Relaxed surfaces of SiH16Li12 (I-43m)

Miller indices refer to the conventional cell with roughly a = 8.1 Å. A slab's termination, or an adsorbate's site, needn't be the most stable one. Unless it was free, the lattice is the bulk crystal's, which may come from another functional.

A (100) slab (48 H, 36 Li and 3 Si atoms), relaxed in r2SCAN:
87
Lattice="8.0573 0 0 0 8.0573 0 0 0 24.1817" pbc="T T F"
H 5.236 2.821 6.921
H 2.821 5.236 6.921
Li 2.79 2.79 7.019
Li 5.267 5.267 7.019
H 3.053 0.931 7.137
H 0.931 3.053 7.137
H 7.126 5.005 7.137
H 5.005 7.126 7.137
Li 4.92 0.938 7.191
Li 7.119 3.137 7.191
Li 0.938 4.92 7.191
Li 3.137 7.119 7.191
H 7.209 0.848 7.277
H 0.848 7.209 7.277
Si 0 0 8.142
Li 5.031 3.026 8.813
Li 3.026 5.031 8.813
H 3.024 3.024 8.876
H 5.033 5.033 8.876
H 0.855 0.855 9.002
H 7.202 7.202 9.002
Li 3.144 1.056 9.123
H 4.966 1.055 9.117
Li 1.056 3.144 9.123
H 7.003 3.091 9.117
Li 7.001 4.914 9.123
H 1.055 4.966 9.117
H 3.091 7.003 9.117
Li 4.914 7.001 9.123
Li 5.066 0.886 11.055
H 2.996 0.956 11.063
H 7.031 1.026 11.142
H 0.956 2.996 11.063
Li 7.171 2.992 11.055
Li 0.886 5.066 11.055
H 7.101 5.061 11.063
H 1.026 7.031 11.142
H 5.061 7.101 11.063
Li 2.992 7.171 11.055
Li 1.026 1.026 11.214
H 4.881 3.177 11.227
H 3.177 4.881 11.227
Li 7.031 7.031 11.214
Si 4.029 4.029 12.091
H 1.026 1.026 13.04
Li 7.031 1.026 12.968
H 3.177 3.177 12.955
H 4.881 4.881 12.955
Li 1.026 7.031 12.968
H 7.031 7.031 13.04
Li 2.992 0.886 13.127
H 5.061 0.956 13.118
Li 0.886 2.992 13.127
H 7.101 2.996 13.118
H 0.956 5.061 13.118
Li 7.171 5.066 13.127
H 2.996 7.101 13.118
Li 5.066 7.171 13.127
H 3.091 1.055 15.064
Li 4.914 1.056 15.059
H 1.055 3.091 15.064
Li 7.001 3.144 15.059
Li 1.056 4.914 15.059
H 7.003 4.966 15.064
Li 3.144 7.001 15.059
H 4.966 7.003 15.064
H 7.202 0.855 15.18
H 0.855 7.202 15.18
H 5.033 3.024 15.306
H 3.024 5.033 15.306
Li 3.026 3.026 15.368
Li 5.031 5.031 15.368
Si 0 0 16.039
H 0.848 0.848 16.904
H 7.209 7.209 16.904
Li 3.137 0.938 16.99
H 5.005 0.931 17.044
Li 0.938 3.137 16.99
H 7.126 3.053 17.044
Li 7.119 4.92 16.99
H 0.931 5.005 17.044
H 3.053 7.126 17.044
Li 4.92 7.119 16.99
Li 5.267 2.79 17.163
Li 2.79 5.267 17.163
H 2.821 2.821 17.261
H 5.236 5.236 17.261
